Relaxed structures from a DFT study of interstitial H in amorphous In-Ga oxide (In:Ga = 1:1)

They can include metastable forms and reference structures, such as a clean host or a free molecule. Learned potentials proposed many of the starting structures, and made any amorphous part.

A periodic cell (Ga36HIn36O108, charge -1), relaxed in HSE06:
181
Lattice="13.2311 0 0 0 13.2311 0 0 0 13.2311" pbc="T T T"
In 3.072 0.707 0.127
Ga 0.876 3.424 0.09
O 6.648 3.921 0.144
O 8.282 9.564 0.082
In 4.873 10.642 0.128
O 6.811 6.749 0.243
In 11.264 1.132 0.301
O 9.061 5.044 0.331
O 3.041 11.712 0.272
In 10.939 4.38 0.848
O 4.324 8.682 0.848
O 12.521 5.599 0.933
O 12.775 2.566 1.041
O 1.817 4.579 1.119
O 9.249 11.809 1.088
Ga 0.209 9.143 1.24
O 4.584 5.751 1.346
O 1.83 7.598 1.329
Ga 7.548 5.199 1.356
O 6.203 11.476 1.488
O 12.275 13.079 1.512
In 5.963 2.513 1.605
O 11.818 10.106 1.688
O 1.989 0.796 1.887
O 9.772 1.339 1.888
In 5.592 7.451 2.026
In 7.877 10.335 2.016
Ga 3.381 4.629 2.096
O 1.5 9.984 2.247
O 4.064 2.948 2.343
Ga 2.99 8.881 2.313
In 0.735 6.035 2.411
O 4.211 0.082 2.53
In 2.447 11.899 2.597
Ga 9.343 12.886 2.564
O 7.155 3.888 2.722
Ga 12.103 11.62 2.71
In 0.133 1.189 2.764
O 10.412 4.08 2.849
O 7.197 6.372 2.812
O 12.883 7.972 2.795
Ga 11.05 8.744 2.845
O 3.921 10.422 2.861
Ga 5.919 12.683 2.886
O 9.308 9.277 2.982
O 6.683 1.192 3.092
Ga 3.266 1.552 3.301
O 6.628 8.965 3.273
Ga 10.298 2.345 3.363
O 10.324 6.979 3.358
O 2.458 5.32 3.533
O 7.89 12.088 3.478
O 0.448 12.211 3.533
O 4.015 7.834 3.621
O 10.667 12.312 3.723
O 1.613 2.189 4.024
Ga 10.996 5.431 4.016
In 8.429 7.692 4.031
O 11.87 1.762 4.138
O 12.821 5.395 4.05
Ga 6.664 4.983 4.163
O 11.787 9.855 4.274
In 5.086 9.81 4.419
Ga 0.041 8.646 4.516
O 9.228 1.558 4.647
O 5.508 11.971 4.643
O 4.884 5.074 4.739
Ga 3.425 6.371 4.698
Ga 7.388 1.781 4.757
O 2.637 12.436 4.793
O 4.233 1.572 4.989
O 1.494 7.253 4.975
O 7.741 6.059 5.254
O 1.179 9.844 5.285
In 10.946 0.289 5.448
Ga 1.049 11.672 5.366
O 6.881 3.434 5.476
In 7.501 11.941 5.549
Ga 4.187 13.005 5.554
Ga 1.435 2.771 5.71
O 10.582 4.79 5.68
Ga 0.162 6.057 5.681
O 12.279 7.691 5.849
O 9.24 8.636 5.804
In 4.736 3.377 6.016
In 10.725 10.115 5.973
O 12.67 12.361 6.046
O 6.981 0.622 6.154
O 3.979 9.695 6.164
O 0.195 4.029 6.316
O 6.809 10.096 6.253
O 9.515 11.899 6.42
In 8.646 4.748 6.507
In 2.288 8.555 6.526
O 3.521 6.801 6.551
O 2.759 3.574 6.74
O 1.438 1.377 6.999
In 11.502 3.369 6.991
Ga 8.037 8.886 7.111
O 11.717 1.299 7.177
O 9.463 3.035 7.334
Ga 0.05 0.235 7.418
O 1.531 11.57 7.439
O 4.449 12.839 7.359
O 0.44 6.41 7.496
O 11.948 9.889 7.65
Ga 12.588 7.966 7.702
In 5.264 9.518 7.696
O 4.701 2.459 7.995
O 6.684 8.042 7.97
In 6.119 0.749 8.143
Ga 2.834 2.066 8.188
O 8.724 5.834 8.239
O 1.063 8.902 8.216
In 0.939 4.61 8.334
Ga 3.919 6.327 8.296
Ga 8.99 11.726 8.289
O 5.469 5.29 8.419
O 8.96 9.839 8.366
Ga 0.205 10.778 8.575
O 7.283 12.214 8.596
O 7.111 2.541 8.844
O 12.155 4.176 8.841
In 3.11 12.009 8.783
O 3.933 8.124 8.94
Ga 8.922 2.653 9.007
O 11.303 7.643 8.992
O 13.04 12.607 9.036
O 2.644 5.424 9.231
O 10.437 11.711 9.341
Ga 5.766 3.703 9.356
In 7.085 6.492 9.35
O 4.786 10.628 9.364
O 2.622 0.671 9.452
O 1.732 2.964 9.48
In 10.682 9.588 9.559
O 9.488 1.026 9.662
In 10.142 6.08 9.74
In 11.413 0.139 10.067
O 5.615 0.405 10.222
O 9.639 3.85 10.212
In 1.731 8.778 10.204
O 12.813 9.773 10.215
O 2.003 10.924 10.252
O 8.671 7.412 10.537
In 6.282 11.665 10.534
Ga 4.805 8.8 10.551
Ga 1.351 1.363 10.711
O 6.958 4.732 10.694
O 12.705 1.65 10.759
O 4.76 3.168 10.821
In 11.809 3.588 10.846
O 5.811 7.243 10.895
In 2.692 4.158 10.972
Ga 8.771 0.47 11.3
O 11.246 5.589 11.393
O 1.327 7.201 11.423
Ga 5.719 1.689 11.524
O 8.116 12.005 11.499
O 3.326 8.977 11.61
O 6.1 9.749 11.569
O 10.545 10.144 11.671
O 7.62 1.805 11.819
O 0.452 4.374 11.757
O 1.585 0.019 11.971
O 10.452 0.017 11.997
In 8.466 3.763 11.99
O 3.649 5.585 12.029
Ga 12.298 9.785 12.033
In 7.525 8.148 12.07
Ga 1.819 11.452 12.057
H 5.075 11.98 12.058
O 2.157 2.455 12.261
In 5.637 5.421 12.257
In 12.886 6.407 12.27
O 10.586 2.934 12.598
Ga 9.245 11.028 12.652
In 2.95 7.309 12.852
O 0.514 10.493 12.869
O 12.444 8.278 13.08
O 5.037 1.392 13.204

A periodic cell (Ga36HIn36O108, charge -1), relaxed in r2SCAN:
181
Lattice="13.2311 0 0 0 13.2311 0 0 0 13.2311" pbc="T T T"
In 10.685 0.622 0.069
In 3.099 0.786 0.146
Ga 0.931 3.498 0.087
O 7.882 9.628 0.058
O 6.792 3.848 0.212
O 6.951 6.669 0.221
O 3.21 11.812 0.176
O 9.222 4.974 0.399
In 4.877 10.598 0.433
H 12.749 12.708 0.724
O 4.331 8.559 0.824
In 11.127 4.167 0.896
O 1.95 4.753 0.95
O 12.493 5.673 0.952
Ga 0.304 9.176 1.116
O 9.287 11.794 1.063
O 12.904 2.765 1.196
O 4.722 5.642 1.283
O 1.811 7.649 1.274
Ga 7.718 5.111 1.422
O 12.212 13.113 1.431
O 6.298 11.647 1.492
In 6.008 2.484 1.637
O 11.919 10.184 1.637
O 1.961 0.763 1.892
O 9.707 1.24 1.94
In 5.674 7.408 1.967
Ga 3.427 4.63 2.055
In 7.854 10.337 2.071
O 4.05 2.92 2.28
Ga 3.019 8.844 2.283
O 1.558 10.009 2.26
In 0.754 6.049 2.368
O 4.206 0.106 2.566
In 2.47 11.917 2.636
Ga 9.303 12.809 2.642
In 0.12 1.306 2.725
O 12.93 7.991 2.75
Ga 11.126 8.684 2.707
O 9.368 9.163 2.738
O 4.049 10.429 2.7
O 7.223 3.838 2.808
O 7.262 6.343 2.798
O 10.397 4.045 2.872
Ga 12.13 11.462 2.941
Ga 5.917 12.716 2.954
O 6.707 1.186 3.147
O 6.657 8.953 3.247
Ga 3.259 1.579 3.324
Ga 10.257 2.311 3.359
O 10.405 6.95 3.359
O 2.498 5.336 3.469
O 0.444 12.259 3.543
O 4.054 7.832 3.581
O 7.905 12.014 3.579
O 10.674 12.286 3.766
O 1.616 2.239 4.024
O 12.865 5.347 4.026
Ga 11.029 5.385 4.025
In 8.519 7.673 3.995
O 11.849 1.732 4.102
Ga 6.696 5.006 4.187
O 11.822 9.879 4.194
In 5.102 9.803 4.414
Ga 0.08 8.627 4.481
O 9.219 1.557 4.689
O 4.897 5.083 4.711
Ga 3.43 6.391 4.688
O 5.489 11.982 4.672
Ga 7.387 1.823 4.794
O 2.654 12.404 4.795
O 1.545 7.247 4.931
O 4.23 1.608 4.999
O 7.802 6.071 5.254
O 1.173 9.823 5.312
Ga 1.069 11.659 5.433
In 10.922 0.33 5.489
O 6.892 3.47 5.54
Ga 0.205 6.046 5.648
Ga 4.18 13.04 5.569
Ga 1.428 2.786 5.729
O 10.569 4.779 5.697
O 9.292 8.774 5.68
In 7.466 11.976 5.682
O 12.303 7.662 5.786
In 10.786 10.251 5.928
O 12.62 12.314 6.049
In 4.734 3.424 6.065
O 3.942 9.679 6.129
O 6.925 0.68 6.174
O 6.776 10.076 6.179
O 0.193 4.056 6.344
In 8.612 4.68 6.534
O 3.558 6.786 6.548
O 9.537 11.972 6.473
In 2.265 8.514 6.617
O 2.748 3.604 6.747
O 1.456 1.365 6.983
In 11.496 3.398 7.024
Ga 8.076 8.915 7
O 11.775 1.344 7.139
Ga 0.045 0.235 7.418
O 9.47 2.949 7.356
O 0.562 6.489 7.44
O 1.511 11.576 7.396
O 4.433 12.892 7.37
In 5.269 9.351 7.637
O 11.923 9.846 7.597
O 6.766 7.913 7.736
Ga 12.597 7.989 7.653
O 4.691 2.501 8.038
In 6.079 0.822 8.169
Ga 2.824 2.088 8.206
O 8.74 5.765 8.257
Ga 3.968 6.336 8.319
O 1.026 8.95 8.309
In 0.929 4.68 8.362
O 8.884 9.834 8.353
Ga 9.069 11.736 8.361
O 5.544 5.332 8.47
Ga 0.109 10.753 8.537
O 7.33 12.28 8.497
In 3.103 11.995 8.746
O 7.144 2.553 8.893
O 12.089 4.331 8.867
O 4.053 8.106 8.91
Ga 8.982 2.484 9.04
O 11.382 7.559 8.959
O 13.027 12.562 8.988
O 2.677 5.422 9.214
O 4.856 10.616 9.243
In 7.166 6.629 9.347
O 2.611 0.676 9.459
O 1.707 2.989 9.482
Ga 5.893 3.805 9.461
O 10.449 11.521 9.462
In 10.302 5.89 9.609
O 9.582 0.866 9.728
In 10.498 9.343 9.694
O 9.691 3.729 10.202
O 2.044 10.984 10.25
O 5.523 0.36 10.265
O 12.667 9.874 10.27
In 11.531 13.073 10.316
O 8.939 7.485 10.436
In 6.369 11.699 10.371
In 1.399 8.907 10.451
Ga 4.741 9.044 10.574
Ga 1.348 1.361 10.716
O 12.714 1.592 10.663
O 7.029 4.892 10.77
O 6.121 7.787 10.826
O 4.837 3.234 10.888
In 11.849 3.501 10.892
In 2.688 4.215 10.974
O 11.175 5.5 11.437
O 1.221 7.099 11.415
Ga 8.85 0.529 11.457
Ga 5.736 1.696 11.521
O 8.134 12.033 11.466
O 3.21 8.921 11.557
O 7.595 1.877 11.691
O 0.451 4.372 11.744
O 5.571 10.367 11.731
O 3.805 5.719 11.813
O 10.253 9.805 11.784
O 1.56 0.061 12.043
In 8.594 3.762 12.013
Ga 1.923 11.504 12.039
In 7.835 7.99 12.096
Ga 12.123 10.224 12.136
O 11.74 12.109 12.171
O 2.216 2.499 12.27
In 12.697 6.534 12.296
In 5.673 5.301 12.409
O 10.662 2.789 12.626
Ga 9.075 10.924 12.642
O 0.744 10.313 12.747
In 2.892 7.26 12.776
O 12.342 8.457 13.036
O 5.102 1.361 13.218

A periodic cell (Ga36HIn36O108, charge -1), relaxed in HSE06:
181
Lattice="13.2311 0 0 0 13.2311 0 0 0 13.2311" pbc="T T T"
O 7.944 9.596 0.037
In 10.714 0.676 0.054
In 3.091 0.783 0.137
Ga 0.925 3.499 0.086
O 6.765 3.835 0.221
O 6.907 6.646 0.231
O 3.226 11.815 0.15
O 9.195 4.952 0.407
In 4.86 10.59 0.431
H 12.73 12.699 0.701
O 4.328 8.554 0.83
In 11.12 4.188 0.893
O 12.485 5.688 0.942
O 1.92 4.725 1.004
Ga 0.29 9.199 1.116
O 9.278 11.74 1.057
O 12.896 2.763 1.185
O 4.721 5.612 1.325
O 1.806 7.641 1.269
Ga 7.685 5.107 1.422
O 12.212 13.124 1.404
O 6.287 11.604 1.498
In 5.989 2.485 1.652
O 11.913 10.174 1.673
O 1.97 0.746 1.886
O 9.707 1.223 1.927
In 5.644 7.385 1.986
In 7.86 10.311 2.046
Ga 3.408 4.621 2.084
O 1.563 10.01 2.236
O 4.046 2.916 2.31
Ga 3.008 8.835 2.277
In 0.743 6.052 2.369
O 4.203 0.086 2.579
In 2.467 11.909 2.65
Ga 9.322 12.781 2.602
In 0.13 1.304 2.697
Ga 11.12 8.684 2.735
O 4.03 10.419 2.702
O 7.201 3.841 2.805
O 7.248 6.34 2.804
O 12.929 7.997 2.766
O 9.356 9.145 2.761
O 10.42 4.027 2.868
Ga 5.922 12.706 2.939
Ga 12.143 11.45 2.964
O 6.7 1.179 3.144
O 6.643 8.945 3.233
Ga 3.261 1.558 3.329
Ga 10.263 2.29 3.341
O 10.4 6.942 3.372
O 2.486 5.353 3.488
O 7.916 12.008 3.547
O 0.455 12.25 3.535
O 4.038 7.826 3.581
O 10.682 12.287 3.745
O 1.619 2.211 4.026
Ga 11.025 5.372 4.024
O 12.858 5.369 4.033
In 8.51 7.649 3.991
O 11.854 1.701 4.063
Ga 6.687 4.988 4.195
O 11.806 9.876 4.225
In 5.102 9.8 4.388
Ga 0.074 8.625 4.497
O 9.231 1.561 4.686
O 4.895 5.078 4.736
Ga 3.426 6.388 4.705
O 5.504 11.964 4.656
Ga 7.399 1.805 4.795
O 2.668 12.395 4.803
O 4.236 1.586 5
O 1.528 7.254 4.965
O 7.8 6.049 5.248
O 1.182 9.832 5.285
In 10.942 0.31 5.452
O 6.888 3.449 5.535
Ga 1.092 11.663 5.452
In 7.488 11.962 5.631
Ga 4.204 13.022 5.567
Ga 1.429 2.777 5.723
O 10.569 4.776 5.697
Ga 0.19 6.05 5.659
O 9.262 8.731 5.693
O 12.297 7.681 5.807
In 4.736 3.395 6.047
In 10.755 10.175 5.951
O 3.978 9.651 6.108
O 12.673 12.356 6.051
O 6.944 0.648 6.169
O 6.796 10.095 6.21
O 0.194 4.036 6.34
O 9.544 11.938 6.439
In 8.622 4.701 6.545
O 3.53 6.792 6.56
In 2.275 8.548 6.593
O 2.761 3.579 6.735
O 1.448 1.37 6.989
In 11.487 3.41 7.031
Ga 8.067 8.916 7.022
O 11.735 1.359 7.097
Ga 0.007 0.297 7.411
O 9.465 2.992 7.39
O 1.57 11.492 7.404
O 4.454 12.877 7.369
O 0.485 6.439 7.459
In 5.268 9.37 7.641
O 11.938 9.856 7.598
Ga 12.596 7.973 7.673
O 6.758 7.944 7.782
O 4.706 2.489 8.018
In 6.094 0.815 8.17
Ga 2.837 2.091 8.197
O 8.719 5.783 8.264
Ga 3.943 6.352 8.33
O 1.031 8.91 8.282
O 8.937 9.839 8.333
Ga 9.068 11.739 8.326
In 0.921 4.655 8.361
O 5.513 5.343 8.509
Ga 0.142 10.771 8.508
O 7.354 12.302 8.543
In 3.115 12.011 8.75
O 7.139 2.549 8.913
O 12.107 4.283 8.869
O 4.038 8.13 8.903
O 11.344 7.593 8.965
O 13.051 12.584 8.957
Ga 8.979 2.519 9.069
O 2.648 5.438 9.222
O 4.885 10.623 9.252
O 2.62 0.682 9.443
In 7.131 6.616 9.363
O 10.472 11.586 9.401
O 1.734 2.993 9.478
Ga 5.878 3.799 9.468
In 10.583 9.437 9.643
In 10.244 5.946 9.653
O 9.617 0.928 9.777
O 9.668 3.781 10.227
O 12.724 9.904 10.237
O 2.08 10.978 10.246
O 5.536 0.364 10.275
In 11.556 13.104 10.298
In 1.441 8.904 10.397
In 6.382 11.718 10.398
O 8.856 7.411 10.486
Ga 4.746 9.068 10.57
Ga 1.361 1.375 10.708
O 12.731 1.616 10.652
O 6.987 4.88 10.792
O 6.082 7.783 10.831
O 4.822 3.222 10.886
In 11.852 3.529 10.887
In 2.667 4.223 10.976
O 11.215 5.535 11.408
O 1.21 7.143 11.416
Ga 8.863 0.539 11.477
Ga 5.734 1.7 11.532
O 3.215 8.926 11.547
O 8.158 12.037 11.47
O 7.593 1.876 11.713
O 0.464 4.384 11.746
O 10.301 9.839 11.717
O 5.587 10.373 11.741
O 3.763 5.692 11.881
O 1.597 0.065 12.014
In 8.566 3.764 12.021
Ga 1.935 11.506 12.027
In 7.767 7.964 12.107
Ga 12.159 10.255 12.101
O 11.759 12.132 12.132
O 2.208 2.505 12.271
In 12.701 6.568 12.302
In 5.639 5.272 12.428
O 10.685 2.829 12.617
Ga 9.108 10.91 12.617
In 2.874 7.287 12.764
O 0.737 10.361 12.764
O 12.356 8.49 13.02
O 5.084 1.37 13.226
